Relaxed structures: R-3 BaSnF6(01-12) on Cmcm CaPtO3(010)

2 cells of BaSnF6(01-12) on 3 of CaPtO3(010), with [2-1-10] along [001]; the film is strained by +0.5% and −3.4% in the plane and +1.8% along its normal. The learned potential PET-MAD placed the film on the substrate, for up to three pairs of terminations. DFT then relaxed up to 6 Å on each side of the interface, with the rest of the substrate held and the rest of the film rigid, and the same atoms of each slab alone.

The interface (12 Ba, 30 Ca, 72 F, 90 O, 30 Pt and 12 Sn atoms), relaxed in r2SCAN+rVV10:
246
Lattice="0 7.3569 0 -9.4261 0 0 0 0 60.48" pbc="T T F"
Ca -7.861 1.84 7.512
Ca -4.719 1.84 7.512
Ca -1.577 1.84 7.512
O -7.853 3.954 8.341
O -4.711 3.954 8.341
O -1.569 3.954 8.341
O -7.854 7.08 8.343
O -4.712 7.08 8.343
O -1.57 7.08 8.343
O -6.289 1.839 8.9
O -3.147 1.839 8.9
O -0.005 1.839 8.9
Pt -9.423 3.727 9.619
Pt -6.281 3.727 9.619
Pt -3.139 3.727 9.619
Pt -9.425 7.309 9.62
Pt -6.283 7.309 9.62
Pt -3.141 7.309 9.62
O -6.284 5.518 10.428
O -3.142 5.518 10.428
O 0 5.518 10.428
O -7.854 0.293 10.905
O -4.712 0.293 10.905
O -1.57 0.293 10.905
O -7.853 3.386 10.903
O -4.711 3.386 10.903
O -1.569 3.386 10.903
Ca -6.284 1.838 12.063
Ca -3.142 1.838 12.063
Ca 0 1.838 12.063
Ca -7.854 5.518 12.103
Ca -4.712 5.518 12.103
Ca -1.57 5.518 12.103
O -6.284 4.026 13.279
O -3.142 4.026 13.279
O 0 4.026 13.279
O -6.284 7.009 13.279
O -3.142 7.009 13.279
O 0 7.009 13.279
O -7.855 1.839 13.732
O -4.713 1.839 13.732
O -1.571 1.839 13.732
Pt -7.855 0 14.55
Pt -4.713 0 14.55
Pt -1.571 0 14.55
Pt -7.855 3.679 14.55
Pt -4.713 3.679 14.55
Pt -1.571 3.679 14.55
O -7.855 5.518 15.368
O -4.713 5.518 15.368
O -1.571 5.518 15.368
O -6.284 0.347 15.821
O -3.142 0.347 15.821
O 0 0.347 15.821
O -6.284 3.331 15.821
O -3.142 3.331 15.821
O 0 3.331 15.821
Ca -7.855 1.839 17.001
Ca -4.713 1.839 17.001
Ca -1.571 1.839 17.001
Ca -6.284 5.518 17.024
Ca -3.142 5.518 17.024
Ca 0 5.518 17.024
O -7.855 4.026 18.204
O -4.713 4.026 18.204
O -1.571 4.026 18.204
O -7.855 7.009 18.204
O -4.713 7.009 18.204
O -1.571 7.009 18.204
O -6.284 1.839 18.657
O -3.142 1.839 18.657
O 0 1.839 18.657
Pt -6.284 0 19.475
Pt -3.142 0 19.475
Pt 0 0 19.475
Pt -6.284 3.679 19.475
Pt -3.142 3.679 19.475
Pt 0 3.679 19.475
O -6.284 5.518 20.292
O -3.142 5.518 20.292
O 0 5.518 20.292
O -7.855 0.347 20.745
O -4.713 0.347 20.745
O -1.571 0.347 20.745
O -7.855 3.331 20.745
O -4.713 3.331 20.745
O -1.571 3.331 20.745
Ca -6.284 1.839 21.925
Ca -3.142 1.839 21.925
Ca 0 1.839 21.925
Ca -7.855 5.518 21.948
Ca -4.713 5.518 21.948
Ca -1.571 5.518 21.948
O -6.284 4.026 23.128
O -3.142 4.026 23.128
O 0 4.026 23.128
O -6.284 7.009 23.128
O -3.142 7.009 23.128
O 0 7.009 23.128
O -7.855 1.839 23.581
O -4.713 1.839 23.581
O -1.571 1.839 23.581
Pt -7.855 0 24.399
Pt -4.713 0 24.399
Pt -1.571 0 24.399
Pt -7.855 3.679 24.399
Pt -4.713 3.679 24.399
Pt -1.571 3.679 24.399
O -7.855 5.518 25.217
O -4.713 5.518 25.217
O -1.571 5.518 25.217
O -6.284 0.347 25.67
O -3.142 0.347 25.67
O 0 0.347 25.67
O -6.284 3.331 25.67
O -3.142 3.331 25.67
O 0 3.331 25.67
Ca -7.848 1.845 26.837
Ca -4.714 1.841 26.848
Ca -1.571 1.85 26.841
Ca -6.283 5.518 26.878
Ca -3.142 5.524 26.878
Ca -0.001 5.529 26.875
O -7.85 4.037 28.049
O -1.575 4.032 28.025
O -7.846 7.02 28.043
O -4.709 7.014 28.04
O -1.575 7.058 28.027
O -4.709 4.011 28.05
O -6.294 1.833 28.502
O -9.406 1.873 28.488
O -3.145 1.857 28.491
Pt -6.265 0.017 29.316
Pt -3.154 0.039 29.306
Pt -9.423 0.059 29.284
Pt -6.282 3.654 29.308
Pt -3.123 3.673 29.313
Pt -0.015 3.682 29.302
O -0.087 5.552 30.045
O -6.216 5.51 30.096
O -3.123 5.538 30.112
O -7.847 0.306 30.504
O -4.707 0.27 30.533
O -1.574 0.464 30.458
O -4.704 3.283 30.497
O -7.867 3.406 30.519
O -1.563 3.423 30.512
Ca -7.902 5.545 31.526
Ca -4.653 5.18 31.715
Ca -1.551 5.957 31.705
F -9.246 6.441 33.043
F -6.445 5.352 33.178
F -3.05 5.489 33.187
F -1.601 1.651 33.969
F -5.029 3.329 34.112
F -7.599 3.321 34.855
Ba -8.93 0.844 34.987
Sn -1.375 4.573 35.01
Sn -6.142 4.639 35.059
F -4.924 6.166 35.08
Ba -3.659 1.175 35.264
F -1.831 6.536 35.541
F -7.57 5.859 35.73
F -3.138 3.976 35.866
F -6.294 1.381 36.584
F -1.507 1.732 36.681
F -5.77 4.231 36.94
F -0.813 4.554 37.044
F -9.311 7.127 37.517
F -4.667 6.942 37.652
F -4.036 2.231 37.862
F -8.689 2.363 37.933
Sn -5.584 1.155 38.425
Ba -3.181 4.836 38.409
Ba -7.964 4.904 38.448
Sn -0.79 1.251 38.455
F -2.338 0.109 38.87
F -7.141 0.102 39.008
F -6.443 2.704 39.29
F -1.755 2.713 39.362
F -5.588 5.312 39.83
F -0.875 5.312 39.83
F -4.891 0.789 40.269
F -0.178 0.789 40.269
F -8.77 3.361 40.778
F -4.057 3.361 40.778
F -8.114 5.986 41.131
F -3.401 5.986 41.131
Ba -7.301 1.212 41.66
Ba -2.588 1.212 41.66
Sn -4.944 4.888 41.662
Sn -0.23 4.888 41.662
F -6.495 3.797 42.189
F -1.782 3.797 42.189
F -5.829 6.416 42.545
F -1.116 6.416 42.545
F -4.998 1.633 43.056
F -0.285 1.633 43.056
F -9.014 4.467 43.496
F -4.301 4.467 43.496
F -8.18 7.04 44.005
F -3.467 7.04 44.005
F -7.524 2.308 44.358
F -2.811 2.308 44.358
Sn -9.067 1.21 44.889
Sn -4.354 1.21 44.889
Ba -6.711 4.89 44.887
Ba -1.998 4.89 44.887
F -5.905 0.118 45.416
F -1.192 0.118 45.416
F -5.239 2.738 45.771
F -0.526 2.738 45.771
F -9.122 5.312 46.283
F -4.409 5.312 46.283
F -8.425 0.789 46.722
F -3.712 0.789 46.722
F -7.59 3.361 47.231
F -2.877 3.361 47.231
F -6.88 5.963 47.584
F -2.167 5.963 47.584
Sn -8.452 4.902 48.088
Sn -3.739 4.902 48.088
Ba -6.122 1.215 48.218
Ba -1.409 1.215 48.218
F -5.291 3.819 48.65
F -0.578 3.819 48.65
F -9.343 6.409 48.978
F -4.63 6.409 48.978
F -8.54 1.584 49.705
F -3.827 1.584 49.705
F -7.785 4.529 49.931
F -3.072 4.529 49.931
F -6.832 7.11 50.534
F -2.119 7.11 50.534
F -6.297 2.351 50.852
F -1.583 2.351 50.852
Ba -5.509 4.877 51.239
Ba -0.796 4.877 51.239
Sn -7.805 1.22 51.538
Sn -3.092 1.22 51.538
F -9.128 7.165 51.933
F -4.415 7.165 51.933
F -8.62 2.91 52.196
F -3.907 2.91 52.196
F -6.899 0.846 53.187
F -2.186 0.846 53.187

The strained slab of R-3 BaSnF6(01-12) alone (12 Ba, 72 F and 12 Sn atoms), relaxed in r2SCAN+rVV10:
96
Lattice="0 7.3569 0 -9.4261 0 0 0 0 33.6" pbc="T T F"
F -2.395 5.25 6.917
F -7.108 5.25 6.917
F -5.412 3.175 7.914
F -0.699 3.175 7.913
F -4.867 6.25 8.18
F -0.155 6.25 8.181
Sn -6.217 4.869 8.567
Sn -1.504 4.869 8.567
Ba -8.517 1.214 8.861
Ba -3.804 1.214 8.861
F -7.737 3.748 9.242
F -3.024 3.748 9.241
F -7.184 6.341 9.562
F -2.47 6.341 9.562
F -6.232 1.555 10.147
F -1.519 1.555 10.147
F -5.491 4.502 10.398
F -0.778 4.502 10.398
F -9.379 7.046 11.102
F -4.666 7.047 11.102
F -8.736 2.274 11.423
F -4.023 2.274 11.422
Ba -7.902 4.882 11.864
Ba -3.189 4.882 11.864
Sn -5.566 1.189 11.991
Sn -0.853 1.189 11.991
F -7.131 0.123 12.495
F -2.418 0.123 12.495
F -6.461 2.726 12.816
F -1.748 2.726 12.816
F -5.584 5.304 13.356
F -0.871 5.304 13.356
F -4.887 0.781 13.795
F -0.174 0.781 13.795
F -8.765 3.353 14.304
F -4.052 3.353 14.304
F -8.109 5.978 14.657
F -3.396 5.978 14.657
Ba -7.296 1.204 15.186
Ba -2.583 1.204 15.186
Sn -4.939 4.88 15.188
Sn -0.226 4.88 15.188
F -6.49 3.789 15.715
F -1.777 3.789 15.715
F -5.824 6.408 16.071
F -1.111 6.408 16.071
F -4.994 1.625 16.582
F -0.281 1.625 16.582
F -9.01 4.459 17.022
F -4.297 4.459 17.022
F -8.175 7.032 17.53
F -3.462 7.032 17.53
F -7.52 2.3 17.884
F -2.807 2.3 17.884
Sn -9.062 1.202 18.415
Sn -4.349 1.202 18.415
Ba -6.707 4.882 18.413
Ba -1.994 4.882 18.413
F -5.9 0.111 18.942
F -1.187 0.111 18.942
F -5.235 2.73 19.297
F -0.522 2.73 19.297
F -9.117 5.304 19.809
F -4.404 5.304 19.809
F -8.42 0.781 20.248
F -3.707 0.781 20.248
F -7.586 3.353 20.757
F -2.873 3.353 20.757
F -6.875 5.955 21.11
F -2.162 5.955 21.11
Sn -8.447 4.894 21.614
Sn -3.734 4.894 21.614
Ba -6.117 1.208 21.744
Ba -1.404 1.208 21.744
F -5.287 3.811 22.176
F -0.574 3.811 22.176
F -9.338 6.401 22.504
F -4.625 6.401 22.504
F -8.536 1.576 23.231
F -3.823 1.576 23.231
F -7.78 4.521 23.457
F -3.067 4.521 23.457
F -6.828 7.102 24.06
F -2.115 7.102 24.06
F -6.292 2.343 24.378
F -1.579 2.343 24.378
Ba -5.505 4.869 24.765
Ba -0.792 4.869 24.765
Sn -7.801 1.212 25.064
Sn -3.087 1.212 25.064
F -9.123 7.157 25.459
F -4.41 7.157 25.459
F -8.616 2.902 25.722
F -3.903 2.902 25.722
F -6.894 0.838 26.712
F -2.181 0.838 26.712

The interface (12 Ba, 30 Ca, 72 F, 90 O, 30 Pt and 12 Sn atoms), relaxed in r2SCAN+rVV10:
246
Lattice="0 7.3569 0 -9.4261 0 0 0 0 60.48" pbc="T T F"
Ca -9.422 5.521 7.647
Ca -6.28 5.521 7.647
Ca -3.138 5.521 7.647
O -7.856 4.031 8.274
O -4.714 4.031 8.274
O -1.571 4.031 8.274
O -7.854 7.006 8.271
O -4.712 7.006 8.271
O -1.57 7.006 8.271
O -6.293 1.842 8.702
O -3.151 1.842 8.702
O -0.009 1.842 8.702
Pt -6.283 0.095 9.541
Pt -3.141 0.095 9.541
Pt 0.001 0.095 9.541
Pt -6.283 3.587 9.543
Pt -3.141 3.587 9.543
Pt 0.001 3.587 9.543
O -9.425 5.519 10.293
O -6.283 5.519 10.293
O -3.141 5.519 10.293
O -7.855 0.392 10.793
O -4.713 0.392 10.793
O -1.571 0.392 10.793
O -7.855 3.287 10.794
O -4.713 3.287 10.794
O -1.571 3.287 10.794
Ca -6.284 1.839 12.035
Ca -3.142 1.839 12.035
Ca 0 1.839 12.035
Ca -7.854 5.517 11.961
Ca -4.712 5.517 11.961
Ca -1.57 5.517 11.961
O -6.284 4.026 13.188
O -3.142 4.026 13.188
O 0 4.026 13.188
O -6.284 7.009 13.188
O -3.142 7.009 13.188
O 0 7.009 13.188
O -7.855 1.839 13.641
O -4.713 1.839 13.641
O -1.571 1.839 13.641
Pt -7.855 0 14.459
Pt -4.713 0 14.459
Pt -1.571 0 14.459
Pt -7.855 3.679 14.459
Pt -4.713 3.679 14.459
Pt -1.571 3.679 14.459
O -7.855 5.518 15.277
O -4.713 5.518 15.277
O -1.571 5.518 15.277
O -6.284 0.347 15.73
O -3.142 0.347 15.73
O 0 0.347 15.73
O -6.284 3.331 15.73
O -3.142 3.331 15.73
O 0 3.331 15.73
Ca -7.855 1.839 16.91
Ca -4.713 1.839 16.91
Ca -1.571 1.839 16.91
Ca -6.284 5.518 16.933
Ca -3.142 5.518 16.933
Ca 0 5.518 16.933
O -7.855 4.026 18.113
O -4.713 4.026 18.113
O -1.571 4.026 18.113
O -7.855 7.009 18.113
O -4.713 7.009 18.113
O -1.571 7.009 18.113
O -6.284 1.839 18.566
O -3.142 1.839 18.566
O 0 1.839 18.566
Pt -6.284 0 19.383
Pt -3.142 0 19.383
Pt 0 0 19.383
Pt -6.284 3.679 19.383
Pt -3.142 3.679 19.383
Pt 0 3.679 19.383
O -6.284 5.518 20.201
O -3.142 5.518 20.201
O 0 5.518 20.201
O -7.855 0.347 20.654
O -4.713 0.347 20.654
O -1.571 0.347 20.654
O -7.855 3.331 20.654
O -4.713 3.331 20.654
O -1.571 3.331 20.654
Ca -6.284 1.839 21.834
Ca -3.142 1.839 21.834
Ca 0 1.839 21.834
Ca -7.855 5.518 21.857
Ca -4.713 5.518 21.857
Ca -1.571 5.518 21.857
O -6.284 4.026 23.037
O -3.142 4.026 23.037
O 0 4.026 23.037
O -6.284 7.009 23.037
O -3.142 7.009 23.037
O 0 7.009 23.037
O -7.855 1.839 23.49
O -4.713 1.839 23.49
O -1.571 1.839 23.49
Pt -7.855 0 24.308
Pt -4.713 0 24.308
Pt -1.571 0 24.308
Pt -7.855 3.679 24.308
Pt -4.713 3.679 24.308
Pt -1.571 3.679 24.308
O -7.855 5.518 25.126
O -4.713 5.518 25.126
O -1.571 5.518 25.126
O -6.284 0.347 25.579
O -3.142 0.347 25.579
O 0 0.347 25.579
O -6.284 3.331 25.579
O -3.142 3.331 25.579
O 0 3.331 25.579
Ca -7.852 1.845 26.793
Ca -4.711 1.847 26.795
Ca -1.57 1.846 26.794
Ca -6.283 5.529 26.763
Ca -3.141 5.522 26.769
Ca 0 5.533 26.768
O -7.848 4.072 27.929
O -4.698 4.062 27.945
O -1.583 4.058 27.94
O -4.716 6.993 27.947
O -1.56 7.002 27.948
O -7.856 7.002 27.956
O -3.142 1.848 28.461
O -9.42 1.861 28.457
O -6.282 1.857 28.457
Pt -3.137 3.737 29.23
Pt -6.277 3.76 29.207
Pt -0.001 3.756 29.203
Pt -6.281 7.317 29.224
Pt -3.136 7.314 29.221
Pt 0 7.331 29.233
O -6.27 5.536 30.012
O -3.12 5.526 30.009
O -0.023 5.54 29.998
O -4.703 0.379 30.443
O -1.567 0.395 30.447
O -1.564 3.317 30.442
O -7.853 3.356 30.405
O -7.858 0.404 30.462
O -4.707 3.317 30.46
Ca -6.311 1.875 31.391
Ca -3.089 1.769 31.536
Ca -9.375 1.979 31.557
F -4.86 1.665 33.049
F -1.514 1.915 33.043
F -7.692 2.504 33.014
F -0.007 5.312 33.865
F -3.454 6.955 34.035
F -6.053 6.975 34.712
Sn -9.23 0.858 34.942
Sn -4.583 0.923 34.93
Ba -7.358 4.47 34.871
F -3.379 2.465 34.955
Ba -2.071 4.814 35.131
F -0.231 2.84 35.421
F -6.022 2.137 35.599
F -1.592 0.287 35.778
F -4.724 5.036 36.468
F -9.348 5.402 36.557
F -4.227 0.524 36.817
F -8.671 0.845 36.962
F -7.722 3.445 37.4
F -3.095 3.252 37.541
F -2.463 5.894 37.739
F -7.115 6.033 37.821
Ba -1.609 1.144 38.302
Ba -6.378 1.217 38.337
Sn -4.009 4.823 38.309
Sn -8.637 4.92 38.34
F -0.759 3.775 38.742
F -5.567 3.774 38.898
F -4.865 6.37 39.177
F -0.185 6.374 39.246
F -8.727 1.614 39.712
F -4.014 1.614 39.712
F -8.03 4.448 40.152
F -3.317 4.448 40.152
F -7.196 7.021 40.661
F -2.483 7.021 40.661
F -6.54 2.288 41.014
F -1.827 2.288 41.014
Sn -8.083 1.19 41.545
Sn -3.369 1.19 41.545
Ba -5.727 4.871 41.543
Ba -1.014 4.871 41.543
F -4.921 0.099 42.072
F -0.208 0.099 42.072
F -8.968 2.719 42.428
F -4.255 2.719 42.428
F -8.138 5.293 42.939
F -3.425 5.293 42.939
F -7.441 0.769 43.379
F -2.728 0.769 43.379
F -6.606 3.342 43.887
F -1.893 3.342 43.887
F -5.95 5.967 44.24
F -1.237 5.967 44.24
Ba -5.137 1.192 44.77
Ba -0.424 1.192 44.77
Sn -7.493 4.869 44.772
Sn -2.78 4.869 44.772
F -9.044 3.778 45.298
F -4.331 3.778 45.298
F -8.379 6.397 45.654
F -3.665 6.397 45.654
F -7.548 1.614 46.166
F -2.835 1.614 46.166
F -6.851 4.448 46.605
F -2.138 4.448 46.605
F -6.016 7.021 47.114
F -1.303 7.021 47.114
F -5.306 2.265 47.467
F -0.593 2.265 47.467
Sn -6.878 1.204 47.971
Sn -2.165 1.204 47.971
Ba -9.261 4.875 48.101
Ba -4.548 4.875 48.101
F -8.43 0.121 48.532
F -3.717 0.121 48.532
F -7.769 2.711 48.861
F -3.056 2.711 48.861
F -6.966 5.243 49.588
F -2.253 5.243 49.588
F -6.211 0.831 49.814
F -1.498 0.831 49.814
F -5.258 3.412 50.417
F -0.545 3.412 50.417
F -4.723 6.01 50.734
F -0.01 6.01 50.734
Ba -8.649 1.179 51.122
Ba -3.935 1.179 51.122
Sn -6.231 4.879 51.421
Sn -1.518 4.879 51.421
F -7.554 3.467 51.816
F -2.841 3.467 51.816
F -7.046 6.57 52.079
F -2.333 6.57 52.079
F -5.325 4.505 53.069
F -0.612 4.505 53.069

The interface (12 Ba, 30 Ca, 72 F, 90 O, 30 Pt and 12 Sn atoms), relaxed in r2SCAN+rVV10:
246
Lattice="0 7.3569 0 -9.4261 0 0 0 0 60.48" pbc="T T F"
O -9.425 3.959 6.849
O -6.283 3.959 6.849
O -3.141 3.959 6.849
Pt -7.855 3.803 7.999
Pt -4.713 3.803 7.999
Pt -1.571 3.803 7.999
O -7.853 5.507 8.952
O -4.711 5.507 8.952
O -1.569 5.507 8.952
O -6.284 3.208 9.275
O -3.142 3.208 9.275
O 0 3.208 9.275
Ca -7.857 2.01 10.515
Ca -4.715 2.01 10.515
Ca -1.573 2.01 10.515
Ca -9.424 5.407 10.483
Ca -6.282 5.407 10.483
Ca -3.14 5.407 10.483
O -7.854 7.066 11.595
O -4.713 7.066 11.595
O -1.571 7.066 11.595
O -7.853 4.036 11.707
O -4.711 4.036 11.707
O -1.569 4.036 11.707
O -6.287 1.845 12.114
O -3.145 1.845 12.114
O -0.003 1.845 12.114
Pt -6.284 0.005 12.909
Pt -3.142 0.005 12.909
Pt 0 0.005 12.909
Pt -6.283 3.682 12.955
Pt -3.141 3.682 12.955
Pt 0.001 3.682 12.955
O -6.284 5.518 13.742
O -3.142 5.518 13.742
O 0 5.518 13.742
O -7.855 0.347 14.195
O -4.713 0.347 14.195
O -1.571 0.347 14.195
O -7.855 3.331 14.195
O -4.713 3.331 14.195
O -1.571 3.331 14.195
Ca -6.284 1.839 15.375
Ca -3.142 1.839 15.375
Ca 0 1.839 15.375
Ca -7.855 5.518 15.399
Ca -4.713 5.518 15.399
Ca -1.571 5.518 15.399
O -6.284 4.026 16.578
O -3.142 4.026 16.578
O 0 4.026 16.578
O -6.284 7.009 16.578
O -3.142 7.009 16.578
O 0 7.009 16.578
O -7.855 1.839 17.031
O -4.713 1.839 17.031
O -1.571 1.839 17.031
Pt -7.855 0 17.849
Pt -4.713 0 17.849
Pt -1.571 0 17.849
Pt -7.855 3.679 17.849
Pt -4.713 3.679 17.849
Pt -1.571 3.679 17.849
O -7.855 5.518 18.667
O -4.713 5.518 18.667
O -1.571 5.518 18.667
O -6.284 0.347 19.12
O -3.142 0.347 19.12
O 0 0.347 19.12
O -6.284 3.331 19.12
O -3.142 3.331 19.12
O 0 3.331 19.12
Ca -7.855 1.839 20.3
Ca -4.713 1.839 20.3
Ca -1.571 1.839 20.3
Ca -6.284 5.518 20.323
Ca -3.142 5.518 20.323
Ca 0 5.518 20.323
O -7.855 4.026 21.503
O -4.713 4.026 21.503
O -1.571 4.026 21.503
O -7.855 7.009 21.503
O -4.713 7.009 21.503
O -1.571 7.009 21.503
O -6.284 1.839 21.956
O -3.142 1.839 21.956
O 0 1.839 21.956
Pt -6.284 0 22.774
Pt -3.142 0 22.774
Pt 0 0 22.774
Pt -6.284 3.679 22.774
Pt -3.142 3.679 22.774
Pt 0 3.679 22.774
O -6.284 5.518 23.591
O -3.142 5.518 23.591
O 0 5.518 23.591
O -7.855 0.347 24.044
O -4.713 0.347 24.044
O -1.571 0.347 24.044
O -7.855 3.331 24.044
O -4.713 3.331 24.044
O -1.571 3.331 24.044
Ca -6.284 1.839 25.224
Ca -3.142 1.839 25.224
Ca 0 1.839 25.224
Ca -7.855 5.518 25.247
Ca -4.713 5.518 25.247
Ca -1.571 5.518 25.247
O -6.284 4.026 26.427
O -3.142 4.026 26.427
O 0 4.026 26.427
O -6.284 7.009 26.427
O -3.142 7.009 26.427
O 0 7.009 26.427
O -7.855 1.839 26.88
O -4.713 1.839 26.88
O -1.571 1.839 26.88
Pt -7.854 3.69 27.711
Pt -4.714 3.69 27.711
Pt -1.571 3.689 27.712
Pt -7.855 7.354 27.675
Pt -4.714 7.354 27.677
Pt -1.572 7.355 27.672
O -7.849 5.523 28.522
O -4.72 5.522 28.525
O -1.575 5.523 28.519
O -6.285 0.342 28.918
O -3.139 0.343 28.916
O -0.003 0.344 28.913
O -6.284 3.384 29.002
O -3.142 3.384 29.009
O 0 3.384 29.01
Ca -1.571 1.747 30.144
Ca -7.858 1.755 30.132
Ca -4.71 1.764 30.143
Ca -0.001 5.678 30.148
Ca -6.289 5.67 30.176
Ca -3.145 5.674 30.157
O -7.882 6.89 31.332
O -4.709 6.91 31.316
O -1.567 6.838 31.37
O -9.425 1.831 31.613
O -6.289 1.944 31.588
O -3.136 1.867 31.622
Pt -6.298 0.239 32.505
Pt -3.137 0.18 32.562
Pt -0.021 0.17 32.593
F -6.402 5.729 33.486
O -7.842 0.76 33.622
O -4.734 0.814 33.561
F -2.979 5.656 33.64
O -1.582 0.676 33.72
F -0.152 5.801 33.902
F -1.401 3.513 34.591
F -5.195 3.808 34.823
Sn -1.678 5.37 35.176
F -7.784 4.133 35.378
Sn -6.234 5.33 35.465
Ba -8.862 1.821 35.626
Ba -3.825 1.817 35.662
F -4.764 6.572 35.66
F -2.122 7.037 36.133
F -7.485 6.693 36.198
F -3.098 4.547 36.308
F -0.504 5.072 36.742
F -6.48 2.069 37.011
F -1.701 2.278 37.084
F -5.935 4.864 37.393
F -0.125 0.321 37.975
F -4.867 0.254 38.067
F -8.914 2.949 38.327
F -4.233 2.893 38.303
Sn -5.779 1.809 38.846
Ba -8.114 5.526 38.781
Ba -3.44 5.489 38.765
Sn -1.014 1.831 38.872
F -2.575 0.727 39.329
F -7.34 0.735 39.389
F -6.669 3.326 39.723
F -1.94 3.356 39.705
F -5.79 5.914 40.227
F -1.077 5.914 40.227
F -5.093 1.391 40.667
F -0.38 1.391 40.667
F -8.971 3.963 41.175
F -4.258 3.963 41.175
F -8.315 6.588 41.528
F -3.602 6.588 41.528
Ba -7.502 1.814 42.057
Ba -2.789 1.814 42.057
Sn -5.145 5.49 42.059
Sn -0.432 5.49 42.059
F -6.696 4.399 42.586
F -1.983 4.399 42.586
F -6.03 7.018 42.942
F -1.317 7.018 42.942
F -5.2 2.236 43.453
F -0.487 2.236 43.453
F -9.216 5.069 43.893
F -4.503 5.069 43.893
F -8.381 0.285 44.402
F -3.668 0.285 44.402
F -7.726 2.91 44.755
F -3.012 2.91 44.755
Sn -9.268 1.812 45.286
Sn -4.555 1.812 45.286
Ba -6.912 5.492 45.284
Ba -2.199 5.492 45.284
F -6.106 0.721 45.813
F -1.393 0.721 45.813
F -5.441 3.34 46.169
F -0.728 3.34 46.169
F -9.323 5.914 46.68
F -4.61 5.914 46.68
F -8.626 1.391 47.12
F -3.913 1.391 47.12
F -7.792 3.963 47.628
F -3.079 3.963 47.628
F -7.081 6.565 47.981
F -2.368 6.565 47.981
Sn -8.653 5.504 48.486
Sn -3.94 5.504 48.486
Ba -6.323 1.817 48.616
Ba -1.61 1.817 48.616
F -5.492 4.421 49.047
F -0.779 4.421 49.047
F -4.831 7.011 49.375
F -0.118 7.011 49.375
F -8.742 2.186 50.103
F -4.029 2.186 50.103
F -7.986 5.131 50.328
F -3.273 5.131 50.328
F -7.034 0.355 50.932
F -2.321 0.355 50.932
F -6.498 2.953 51.249
F -1.785 2.953 51.249
Ba -5.711 5.479 51.636
Ba -0.998 5.479 51.636
Sn -8.006 1.822 51.935
Sn -3.293 1.822 51.935
F -9.329 0.41 52.331
F -4.616 0.41 52.331
F -8.822 3.513 52.593
F -4.109 3.513 52.593
F -7.1 1.448 53.584
F -2.387 1.448 53.584
